Relaxed structures: Fm-3m Na2O(110) on P63mc ZnO(11-20)

3 cells of Na2O(110) on 2 of ZnO(11-20), with [001] along [0001]; the film is strained by −3.4% and −4.8% in the plane and +2.5% along its normal. The learned potential PET-MAD placed the film on the substrate, for up to three pairs of terminations. DFT then relaxed up to 6 Å on each side of the interface, with the rest of the substrate held and the rest of the film rigid, and the same atoms of each slab alone.

The interface (60 Na, 86 O and 56 Zn atoms), relaxed in r2SCAN+rVV10:
202
Lattice="5.2019 0 0 0 11.1961 0 0 0 56" pbc="T T F"
O 3.242 0.98 7.592
O 0.642 4.628 7.594
O 3.242 6.578 7.592
O 0.642 10.227 7.594
Zn 5.065 0.711 7.837
Zn 2.465 4.895 7.84
Zn 5.065 6.309 7.837
Zn 2.465 10.493 7.84
O 0.631 1.843 9.213
Zn 2.601 1.911 9.162
Zn 0 3.692 9.161
O 3.232 3.761 9.212
O 0.631 7.442 9.213
Zn 2.601 7.509 9.162
Zn 0 9.29 9.161
O 3.232 9.359 9.212
O 3.218 0.95 10.81
Zn 5.193 0.916 10.843
O 0.618 4.651 10.81
Zn 2.592 4.683 10.845
O 3.218 6.548 10.81
Zn 5.193 6.514 10.843
O 0.618 10.249 10.81
Zn 2.592 10.281 10.845
O 0.627 1.866 12.432
Zn 2.603 1.866 12.432
Zn 0.002 3.732 12.432
O 3.228 3.732 12.432
O 0.627 7.464 12.432
Zn 2.603 7.464 12.432
Zn 0.002 9.33 12.432
O 3.228 9.33 12.432
Zn 0.002 0.933 14.048
O 3.228 0.933 14.048
O 0.627 4.665 14.048
Zn 2.603 4.665 14.048
Zn 0.002 6.531 14.048
O 3.228 6.531 14.048
O 0.627 10.263 14.048
Zn 2.603 10.263 14.048
O 0.627 1.866 15.664
Zn 2.603 1.866 15.664
Zn 0.002 3.732 15.664
O 3.228 3.732 15.664
O 0.627 7.464 15.664
Zn 2.603 7.464 15.664
Zn 0.002 9.33 15.664
O 3.228 9.33 15.664
Zn 0.002 0.933 17.28
O 3.228 0.933 17.28
O 0.627 4.665 17.28
Zn 2.603 4.665 17.28
Zn 0.002 6.531 17.28
O 3.228 6.531 17.28
O 0.627 10.263 17.28
Zn 2.603 10.263 17.28
O 0.627 1.866 18.896
Zn 2.603 1.866 18.896
Zn 0.002 3.732 18.896
O 3.228 3.732 18.896
O 0.627 7.464 18.896
Zn 2.603 7.464 18.896
Zn 0.002 9.33 18.896
O 3.228 9.33 18.896
Zn 0.002 0.933 20.512
O 3.228 0.933 20.512
O 0.627 4.665 20.512
Zn 2.603 4.665 20.512
Zn 0.002 6.531 20.512
O 3.228 6.531 20.512
O 0.627 10.263 20.512
Zn 2.603 10.263 20.512
O 0.627 1.866 22.128
Zn 2.603 1.866 22.128
Zn 0.002 3.732 22.128
O 3.228 3.732 22.128
O 0.627 7.464 22.128
Zn 2.603 7.464 22.128
Zn 0.002 9.33 22.128
O 3.228 9.33 22.128
Zn 0.014 0.915 23.742
O 3.243 0.908 23.704
Zn 0.009 6.497 23.709
O 3.239 6.5 23.705
O 0.624 4.634 23.762
Zn 2.598 4.637 23.76
O 0.618 10.244 23.775
Zn 2.591 10.254 23.75
Zn 2.59 7.541 25.2
O 0.629 7.559 25.243
Zn 2.601 1.856 25.265
O 0.641 1.775 25.38
Zn 0.013 3.635 25.384
O 3.233 3.718 25.378
O 3.203 9.395 25.423
Zn 5.191 9.42 25.464
Zn 5.191 6.501 26.748
O 3.237 6.607 26.834
O 3.282 0.943 26.911
O 0.653 4.696 26.879
Zn 2.613 4.76 26.984
Zn 2.559 10.352 27.061
Zn 0.047 0.946 27.163
O 0.569 10.2 27.205
Zn 2.537 2.285 28.014
Zn 2.388 7.838 28.021
O 0.715 2.219 28.421
O 0.668 7.209 28.392
O 3.27 3.902 28.621
Zn 0.069 4.124 28.68
O 3.152 9.408 28.692
Zn 5.101 8.979 28.77
Na 4.146 6.561 30.294
O 0.22 4.665 30.537
Na 1.405 6.622 30.505
Na 1.417 2.682 30.639
Na 4.056 2.732 30.623
Na 1.47 10.493 30.56
O 0.137 8.651 30.672
Na 3.975 10.463 30.726
O 0.093 0.951 31.036
O 2.757 6.601 32.415
Na 1.45 4.717 32.528
Na 4.073 4.731 32.502
O 2.741 2.88 32.618
Na 1.421 8.512 32.563
Na 4.046 8.47 32.556
O 2.726 10.324 32.671
Na 1.419 0.982 32.769
Na 4.016 1.005 32.796
O 0.146 4.758 34.547
Na 1.456 2.892 34.605
Na 4.027 2.906 34.607
Na 1.47 6.602 34.551
Na 4.019 6.595 34.552
O 0.139 8.439 34.581
Na 1.446 10.31 34.627
Na 4.026 10.303 34.617
O 0.135 1.01 34.7
Na 1.424 1.003 36.594
Na 4.058 1.003 36.594
O 2.74 2.869 36.593
Na 1.424 4.735 36.594
Na 4.058 4.735 36.594
O 2.74 6.601 36.593
Na 1.424 8.467 36.594
Na 4.058 8.467 36.594
O 2.74 10.333 36.593
O 0.14 1.002 38.573
Na 1.458 2.869 38.574
Na 4.024 2.869 38.574
O 0.14 4.735 38.573
Na 1.458 6.601 38.574
Na 4.024 6.601 38.574
O 0.14 8.467 38.573
Na 1.458 10.333 38.574
Na 4.024 10.333 38.574
Na 1.424 1.003 40.553
Na 4.058 1.003 40.553
O 2.74 2.869 40.552
Na 1.424 4.735 40.553
Na 4.058 4.735 40.553
O 2.74 6.601 40.552
Na 1.424 8.467 40.553
Na 4.058 8.467 40.553
O 2.74 10.333 40.552
O 0.14 1.002 42.532
Na 1.458 2.869 42.533
Na 4.024 2.869 42.533
O 0.14 4.735 42.532
Na 1.458 6.601 42.533
Na 4.024 6.601 42.533
O 0.14 8.467 42.532
Na 1.458 10.333 42.533
Na 4.024 10.333 42.533
Na 1.426 1.003 44.501
Na 4.061 1.004 44.501
O 2.742 2.869 44.484
Na 1.426 4.735 44.501
Na 4.061 4.736 44.501
O 2.742 6.601 44.484
Na 1.426 8.467 44.501
Na 4.061 8.468 44.501
O 2.742 10.333 44.484
O 0.139 1.002 46.529
Na 1.456 2.869 46.456
Na 4.023 2.868 46.456
O 0.139 4.734 46.529
Na 1.456 6.601 46.456
Na 4.023 6.6 46.456
O 0.139 8.466 46.529
Na 1.456 10.333 46.456
Na 4.023 10.332 46.456
O 2.74 2.87 48.337
O 2.74 6.602 48.337
O 2.74 10.334 48.337
Na 1.504 1.005 48.485
Na 3.981 1.002 48.485
Na 1.504 4.737 48.485
Na 3.981 4.734 48.485
Na 1.504 8.469 48.485
Na 3.981 8.466 48.485

The strained slab of Fm-3m Na2O(110) alone (60 Na and 30 O atoms), relaxed in r2SCAN+rVV10:
90
Lattice="5.2019 0 0 0 11.1961 0 0 0 32" pbc="T T F"
Na 1.378 2.868 7.083
Na 4.103 2.865 7.092
Na 1.38 6.598 7.085
Na 4.101 6.601 7.08
Na 1.381 10.329 7.074
Na 4.108 10.333 7.102
O 0.142 1.002 7.23
O 0.138 4.734 7.232
O 0.14 8.466 7.234
O 2.74 2.866 9.039
O 2.739 6.598 9.041
O 2.743 10.33 9.039
Na 1.429 0.997 9.108
Na 4.056 1.003 9.11
Na 1.425 4.73 9.109
Na 4.054 4.735 9.109
Na 1.428 8.467 9.109
Na 4.055 8.46 9.113
O 0.139 1 11.08
Na 1.456 2.867 11.066
Na 4.023 2.866 11.066
O 0.138 4.732 11.081
Na 1.456 6.599 11.062
Na 4.024 6.599 11.067
O 0.139 8.465 11.082
Na 1.457 10.33 11.066
Na 4.023 10.331 11.065
Na 1.422 1 13.035
Na 4.057 1 13.035
O 2.739 2.866 13.034
Na 1.422 4.732 13.035
Na 4.057 4.732 13.035
O 2.739 6.598 13.034
Na 1.422 8.464 13.035
Na 4.057 8.465 13.035
O 2.739 10.33 13.034
O 0.138 1 15.014
Na 1.456 2.866 15.015
Na 4.023 2.866 15.014
O 0.138 4.732 15.014
Na 1.456 6.599 15.015
Na 4.023 6.598 15.014
O 0.138 8.464 15.014
Na 1.456 10.331 15.015
Na 4.023 10.331 15.014
Na 1.422 1 16.994
Na 4.057 1 16.994
O 2.739 2.866 16.993
Na 1.422 4.732 16.994
Na 4.057 4.732 16.994
O 2.739 6.598 16.993
Na 1.422 8.464 16.994
Na 4.057 8.465 16.994
O 2.739 10.33 16.993
O 0.138 1 18.972
Na 1.456 2.866 18.974
Na 4.023 2.866 18.973
O 0.138 4.732 18.972
Na 1.456 6.599 18.974
Na 4.023 6.598 18.973
O 0.138 8.464 18.972
Na 1.456 10.331 18.974
Na 4.023 10.331 18.973
Na 1.424 1 20.941
Na 4.059 1.001 20.942
O 2.74 2.866 20.925
Na 1.424 4.732 20.941
Na 4.059 4.733 20.942
O 2.74 6.598 20.925
Na 1.424 8.464 20.941
Na 4.059 8.465 20.942
O 2.74 10.33 20.925
Na 1.455 2.866 22.897
Na 4.021 2.866 22.897
Na 1.455 6.598 22.897
Na 4.021 6.598 22.897
Na 1.455 10.33 22.897
Na 4.021 10.33 22.897
O 0.138 1 22.97
O 0.138 4.732 22.97
O 0.138 8.464 22.97
O 2.739 2.867 24.778
O 2.739 6.599 24.778
O 2.739 10.331 24.778
Na 1.502 1.002 24.926
Na 3.979 1 24.926
Na 1.502 4.734 24.926
Na 3.979 4.732 24.926
Na 1.502 8.466 24.926
Na 3.979 8.464 24.926
